Relaxed crystal structures

TiTa3C4 (I4/mmm), relaxed in r2SCAN:
{"group": "I4/mmm", "cell": {"a": 4.432, "c": 8.861}, "sites": [["Ti", "2a", 0, 0, 0], ["Ta", "2b", 0, 0, 0.5], ["Ta", "4d", 0, 0.5, 0.25], ["C", "4c", 0, 0.5, 0], ["C", "4e", 0, 0, 0.2475]]}
